Relaxed point defects in GeHg6S8 (P-42m)

Each is one defect in a periodic cell, named by the atoms that it adds and removes. Nearby atoms may have rearranged, and its site needn't be the most stable one. Unless it was free, the lattice is the bulk crystal's, which may come from another functional.

S in place of one Hg atom (Ge4Hg23S33, charge +1, atomic moments summing to 0.7 μB), loosely relaxed in r2SCAN+rVV10:
60
Lattice="-11.7298 0 0 0 -11.7298 0 -5.8649 -5.8649 10.9518" pbc="T T T"
Ge -5.882 -11.715 0.019
Ge -11.676 -5.921 0.05
S -10.328 -10.335 0.94
S -7.256 -7.279 0.939
S -4.41 -10.349 1.014
S -4.45 -4.453 0.991
S -7.255 -1.449 1.017
S -1.401 -1.417 0.987
S -1.377 -7.278 1.115
S -10.306 -4.503 1.117
Hg -9.009 -11.995 2.321
Hg -5.578 -8.586 2.313
Hg -11.918 -9.046 2.429
Hg -8.566 -5.728 2.45
Hg -2.892 -11.793 2.507
Hg -2.966 -5.846 2.518
Hg -5.841 -2.988 2.507
Hg -11.721 -2.899 2.504
S -7.377 -10.21 3.606
S -9.831 -7.784 3.766
S -4.498 -13.115 3.991
S -13.198 -4.385 3.997
S -10.38 -13.113 4.069
S -13.202 -10.357 4.096
S -4.48 -7.21 4.067
S -7.259 -4.406 4.1
S -8.582 -9.014 4.726
Hg -2.993 -8.771 5.326
Hg -8.832 -2.878 5.338
Hg -2.997 -14.583 5.372
Hg -5.86 -11.734 5.688
Hg -11.684 -11.61 5.846
Hg -11.992 -5.602 5.837
Hg -5.975 -5.896 5.851
S -13.248 -13.239 6.981
S -7.436 -13.18 6.97
S -4.402 -10.171 6.972
S -10.156 -10.09 7
S -7.477 -7.452 6.993
S -13.258 -7.398 6.963
S -10.19 -4.354 6.973
S -4.357 -4.328 6.98
Hg -5.924 -14.626 8.437
Hg -14.698 -11.702 8.441
Hg -11.706 -14.624 8.474
Hg -8.837 -11.586 8.478
Hg -11.693 -8.782 8.463
Hg -5.979 -8.764 8.481
Hg -8.817 -5.953 8.46
Hg -14.708 -5.875 8.466
S -13.128 -16.196 9.923
S -7.291 -16.196 9.909
S -10.277 -13.129 9.945
S -13.144 -10.315 9.921
S -16.178 -7.32 9.949
S -16.166 -13.172 9.95
S -7.222 -10.368 10.037
S -10.342 -7.268 10.009
Ge -11.719 -11.719 10.895
Ge -5.871 -5.879 10.88

S in place of one Ge atom (Ge3Hg24S33, charge +2), relaxed in r2SCAN+rVV10:
60
Lattice="-11.7298 0 0 0 -11.7298 0 -5.8649 -5.8649 10.9518" pbc="T T T"
Ge -5.844 -5.883 0.011
S -10.492 -10.486 1.016
S -4.439 -10.306 0.961
S -7.268 -7.285 1.006
S -1.424 -7.285 0.959
S -4.444 -4.457 1.005
S -10.297 -4.444 0.956
S -7.285 -1.436 0.952
S -1.249 -1.252 1.001
Hg -5.849 -8.791 2.473
Hg -2.936 -5.871 2.474
Hg -8.757 -5.845 2.46
Hg -5.881 -2.967 2.461
Hg -8.674 -11.865 2.577
Hg -3.033 -11.616 2.578
Hg -11.867 -8.672 2.603
Hg -11.598 -3.045 2.575
S -10.284 -13.172 4.017
S -4.408 -13.219 3.962
S -13.189 -10.276 4.027
S -7.339 -10.239 3.974
S -4.37 -7.355 3.98
S -10.235 -7.315 3.964
S -13.217 -4.387 3.976
S -7.369 -4.356 3.996
Hg -5.867 -5.857 5.367
Hg -8.819 -14.643 5.496
Hg -5.875 -11.732 5.459
Hg -8.808 -8.78 5.462
Hg -2.948 -8.79 5.491
Hg -11.722 -5.848 5.463
Hg -2.957 -2.926 5.463
Hg -11.738 -11.719 5.563
S -7.314 -7.307 6.936
S -4.423 -4.413 6.943
S -13.225 -13.225 6.971
S -7.352 -13.189 6.989
S -4.372 -10.283 6.981
S -10.235 -10.233 6.976
S -13.179 -7.356 6.974
S -10.266 -4.377 6.996
Hg -6.034 -8.955 8.324
Hg -14.501 -5.699 8.326
Hg -5.746 -14.542 8.373
Hg -8.907 -5.988 8.373
Hg -11.75 -14.631 8.482
Hg -14.636 -11.741 8.485
Hg -8.824 -11.71 8.482
Hg -11.724 -8.816 8.484
S -16.361 -7.097 9.924
S -7.112 -16.347 9.962
S -13.147 -16.166 10.003
S -16.142 -13.175 10.006
S -10.301 -13.156 9.963
S -13.118 -10.339 9.955
S -7.293 -10.309 10.003
S -10.285 -7.313 10.004
Ge -17.579 -11.742 10.939
S -17.582 -5.873 10.948
Ge -11.716 -5.878 10.943

Hg in place of one Ge atom (Ge3Hg25S32, charge -2), relaxed in r2SCAN+rVV10:
60
Lattice="-11.7298 0 0 0 -11.7298 0 -5.8649 -5.8649 10.9518" pbc="T T T"
Ge -11.717 -5.879 0.001
Ge -5.85 -0.011 0.001
S -10.021 -10.024 0.966
S -7.272 -7.274 1.003
S -4.454 -4.456 1.005
S -1.689 -1.695 0.958
S -4.481 -10.357 1.087
S -1.372 -7.249 1.084
S -10.347 -4.487 1.079
S -7.244 -1.38 1.078
Hg -2.844 -11.854 2.429
Hg -8.868 -11.61 2.439
Hg -11.617 -8.893 2.434
Hg -11.849 -2.859 2.434
Hg -5.896 -8.808 2.512
Hg -8.802 -5.895 2.517
Hg -2.917 -5.832 2.511
Hg -5.839 -2.926 2.515
S -10.26 -13.199 3.923
S -13.208 -10.257 3.929
S -4.395 -13.211 4.036
S -7.343 -10.233 4.044
S -10.253 -7.332 4.034
S -4.412 -7.315 3.989
S -13.223 -4.381 4.042
S -7.327 -4.403 4
Hg -8.83 -14.638 5.439
Hg -11.734 -11.727 5.411
Hg -2.924 -8.803 5.427
Hg -2.964 -14.668 5.522
Hg -5.867 -11.718 5.459
Hg -8.802 -8.77 5.515
Hg -11.739 -5.856 5.463
Hg -5.868 -5.855 5.529
S -7.348 -13.193 6.911
S -4.383 -10.254 6.914
S -13.208 -7.341 6.913
S -10.257 -4.391 6.92
S -13.184 -13.183 6.966
S -10.28 -10.274 6.967
S -7.326 -7.348 7.029
S -4.39 -4.4 7.039
Hg -11.704 -14.674 8.425
Hg -14.686 -11.698 8.431
Hg -8.785 -11.746 8.431
Hg -11.766 -8.769 8.43
Hg -6.003 -14.742 8.492
Hg -5.735 -8.709 8.519
Hg -14.744 -5.986 8.525
Hg -8.695 -5.745 8.495
S -13.095 -16.226 9.88
S -16.209 -13.13 9.881
S -7.228 -10.36 9.879
S -13.127 -10.332 9.94
S -10.331 -7.249 9.881
S -7.557 -15.904 9.994
S -10.308 -13.149 9.952
S -15.872 -7.584 10.005
Ge -11.719 -11.738 10.947
Hg -17.573 -5.866 10.939

Hg in place of one Ge atom (Ge3Hg25S32, charge -1, atomic moments summing to 0.7 μB), relaxed in r2SCAN+rVV10:
60
Lattice="-11.7298 0 0 0 -11.7298 0 -5.8649 -5.8649 10.9518" pbc="T T T"
Ge -11.717 -5.879 0.002
Ge -5.85 -0.011 0.003
S -1.661 -1.662 0.939
S -10.054 -10.053 0.953
S -7.273 -7.274 1.002
S -4.455 -4.455 1.004
S -4.472 -10.351 1.071
S -1.379 -7.257 1.069
S -10.347 -4.49 1.082
S -7.24 -1.382 1.081
Hg -2.863 -11.836 2.439
Hg -8.845 -11.618 2.439
Hg -11.635 -8.869 2.443
Hg -11.843 -2.881 2.435
Hg -5.889 -8.805 2.505
Hg -8.791 -5.894 2.522
Hg -2.921 -5.839 2.504
Hg -5.84 -2.938 2.521
S -10.266 -13.193 3.912
S -13.194 -10.269 3.928
S -4.383 -13.207 4.03
S -7.346 -10.225 4.038
S -10.256 -7.344 4.03
S -4.408 -7.319 3.986
S -13.232 -4.379 4.036
S -7.328 -4.402 4.008
Hg -8.836 -14.631 5.433
Hg -11.721 -11.738 5.426
Hg -2.917 -8.809 5.406
Hg -2.972 -14.676 5.535
Hg -5.868 -11.709 5.459
Hg -8.79 -8.76 5.53
Hg -11.746 -5.854 5.46
Hg -5.865 -5.86 5.517
S -7.345 -13.194 6.911
S -4.371 -10.248 6.922
S -13.211 -7.352 6.921
S -10.258 -4.391 6.92
S -13.189 -13.188 6.963
S -10.275 -10.269 6.963
S -7.314 -7.341 7.039
S -4.394 -4.412 7.046
Hg -11.712 -14.671 8.428
Hg -14.673 -11.709 8.438
Hg -8.788 -11.741 8.43
Hg -11.755 -8.783 8.438
Hg -5.977 -14.71 8.488
Hg -5.733 -8.732 8.509
Hg -14.724 -5.991 8.511
Hg -8.732 -5.767 8.491
S -13.102 -16.231 9.882
S -16.2 -13.132 9.894
S -10.309 -13.148 9.944
S -7.224 -10.355 9.881
S -13.132 -10.327 9.945
S -10.329 -7.259 9.895
S -7.544 -15.914 9.981
S -15.924 -7.533 10.044
Hg -5.872 -17.567 10.94
Ge -11.719 -11.738 10.946

Ge in place of one S atom (Ge5Hg24S31, charge -2), loosely relaxed in r2SCAN+rVV10:
60
Lattice="-11.7298 0 0 0 -11.7298 0 -5.8649 -5.8649 10.9518" pbc="T T T"
Ge -5.892 -5.91 0.015
Ge -11.725 -0.012 0.019
S -4.44 -10.266 0.948
S -1.366 -7.284 1.021
S -10.29 -4.453 0.964
S -4.468 -4.478 0.992
S -7.271 -1.361 1.013
S -1.428 -1.43 0.981
S -10.339 -10.342 1.064
S -7.283 -7.291 1.076
Hg -2.983 -11.728 2.421
Hg -11.749 -2.993 2.43
Hg -5.863 -2.922 2.449
Hg -5.803 -8.796 2.495
Hg -2.918 -5.871 2.463
Hg -8.785 -5.807 2.491
Hg -8.79 -11.734 2.576
Hg -11.721 -8.793 2.581
S -10.295 -13.281 3.912
S -13.28 -10.285 3.924
S -4.412 -13.186 3.96
S -7.288 -10.218 3.956
S -10.224 -7.273 3.961
S -4.353 -7.33 3.995
S -13.209 -4.401 3.979
S -7.33 -4.342 3.988
Hg -5.84 -5.824 5.421
Hg -2.954 -2.914 5.429
Hg -8.818 -14.594 5.482
Hg -5.917 -11.719 5.48
Hg -11.645 -11.635 5.495
Hg -14.606 -8.804 5.493
Hg -11.74 -5.903 5.486
Hg -8.868 -8.844 5.568
S -13.255 -13.237 6.941
S -7.262 -7.26 6.946
S -4.388 -4.372 6.946
S -7.3 -13.24 6.984
Ge -10.258 -10.266 6.959
S -4.387 -10.261 6.968
S -13.243 -7.295 6.999
S -10.266 -4.379 6.964
Hg -11.756 -14.618 8.435
Hg -14.613 -11.717 8.443
Hg -8.906 -11.683 8.421
Hg -11.686 -8.92 8.41
Hg -5.914 -8.801 8.445
Hg -8.814 -5.906 8.432
Hg -14.696 -5.834 8.443
Hg -5.855 -14.675 8.456
S -13.174 -16.154 9.945
S -7.257 -16.21 9.941
S -16.135 -13.184 9.95
S -7.211 -10.396 9.938
S -10.376 -7.225 9.946
S -10.341 -13.212 10.03
S -16.186 -7.272 9.953
S -13.197 -10.343 10.05
Ge -11.743 -17.542 10.936
Ge -17.535 -11.769 10.943

Ge in place of one S atom (Ge5Hg24S31, charge -1, atomic moments summing to 0.7 μB), loosely relaxed in r2SCAN+rVV10:
60
Lattice="-11.7298 0 0 0 -11.7298 0 -5.8649 -5.8649 10.9518" pbc="T T T"
Ge -5.895 -11.663 0.008
Ge -5.87 -5.904 0.003
Ge -11.733 -0.018 0.01
S -4.474 -10.254 0.998
S -1.378 -7.298 1.008
S -10.281 -4.481 0.979
S -4.463 -4.481 1.01
S -7.278 -1.375 1.008
S -1.432 -1.424 0.994
S -10.342 -10.345 1.052
S -7.287 -7.28 1.051
Hg -3.006 -11.746 2.427
Hg -11.796 -3.042 2.407
Hg -8.815 -11.763 2.541
Hg -11.759 -8.825 2.549
Hg -5.835 -8.761 2.528
Hg -2.925 -5.896 2.468
Hg -8.75 -5.799 2.513
Hg -5.865 -2.932 2.458
S -10.281 -13.343 3.882
S -13.294 -10.289 3.936
S -4.418 -13.201 3.979
S -7.313 -10.271 3.978
S -10.296 -7.258 3.951
S -4.37 -7.337 4.027
S -13.235 -4.411 3.991
S -7.321 -4.359 4.023
Hg -11.562 -11.635 5.334
Hg -8.83 -8.753 5.379
Hg -14.645 -14.608 5.466
Hg -8.802 -14.597 5.508
Hg -5.901 -11.765 5.521
Hg -14.614 -8.809 5.516
Hg -11.787 -5.874 5.533
Hg -5.867 -5.863 5.48
S -13.167 -13.153 6.897
Ge -10.248 -10.25 6.915
S -4.385 -4.372 6.932
S -7.328 -13.232 7.02
S -4.393 -10.272 6.972
S -13.259 -7.304 7.023
S -7.343 -7.343 6.965
S -10.272 -4.38 6.967
Hg -5.854 -14.681 8.448
Hg -11.755 -14.597 8.435
Hg -8.921 -11.624 8.439
Hg -11.567 -8.802 8.391
Hg -14.613 -11.723 8.453
Hg -5.895 -8.83 8.466
Hg -8.828 -5.869 8.45
Hg -14.706 -5.822 8.463
S -7.261 -16.207 9.938
S -13.171 -16.138 9.939
S -16.125 -13.194 9.94
S -16.195 -7.28 9.946
S -10.31 -13.202 10.019
S -7.21 -10.402 9.961
S -13.109 -10.33 9.955
S -10.35 -7.203 10.003
Ge -17.529 -11.788 10.947

Ge in place of one Hg atom (Ge5Hg23S32, charge +2), loosely relaxed in r2SCAN+rVV10:
60
Lattice="-11.7298 0 0 0 -11.7298 0 -5.8649 -5.8649 10.9518" pbc="T T T"
Ge -5.868 -11.73 0.032
Ge -11.709 -5.891 0.025
S -10.302 -10.309 0.934
S -7.291 -7.296 0.937
S -4.468 -4.468 1.03
S -1.397 -1.403 1.033
S -4.493 -10.314 1.074
S -1.366 -7.288 1.076
S -10.305 -4.514 1.079
S -7.291 -1.365 1.078
Hg -8.87 -11.711 2.484
Hg -2.927 -11.741 2.499
Hg -11.727 -8.894 2.468
Hg -5.855 -8.711 2.465
Hg -8.718 -5.897 2.49
Hg -2.931 -5.857 2.495
Hg -11.726 -2.937 2.487
Hg -5.867 -2.939 2.491
S -10.239 -13.2 3.994
S -4.423 -13.181 4
S -13.218 -10.228 4.002
S -4.396 -7.349 4.001
S -13.189 -4.402 4.001
S -7.375 -4.381 3.998
S -7.509 -10.076 4.157
S -10.094 -7.515 4.161
Hg -11.786 -11.771 5.378
Hg -5.824 -5.792 5.383
Hg -8.813 -14.651 5.495
Hg -2.942 -14.648 5.476
Hg -5.865 -11.738 5.501
Hg -14.67 -8.778 5.494
Ge -8.803 -8.797 5.483
Hg -11.753 -5.83 5.506
S -10.1 -10.092 6.786
S -7.498 -7.505 6.781
S -4.402 -10.249 6.948
S -13.18 -13.179 6.956
S -7.353 -13.187 6.957
S -13.189 -7.341 6.954
S -10.244 -4.406 6.96
S -4.414 -4.407 6.96
Hg -11.744 -14.671 8.444
Hg -14.679 -11.731 8.444
Hg -14.663 -5.858 8.446
Hg -5.881 -14.653 8.45
Hg -8.741 -11.7 8.457
Hg -5.886 -8.879 8.458
Hg -11.722 -8.719 8.466
Hg -8.87 -5.903 8.455
S -7.278 -16.253 9.869
S -13.121 -16.208 9.925
S -16.185 -13.148 9.93
S -10.303 -13.105 9.882
S -13.088 -10.322 9.87
S -16.218 -7.303 9.882
S -7.28 -10.32 10.012
S -10.299 -7.303 10.024
Ge -11.713 -11.729 10.921
Ge -5.864 -5.892 10.92
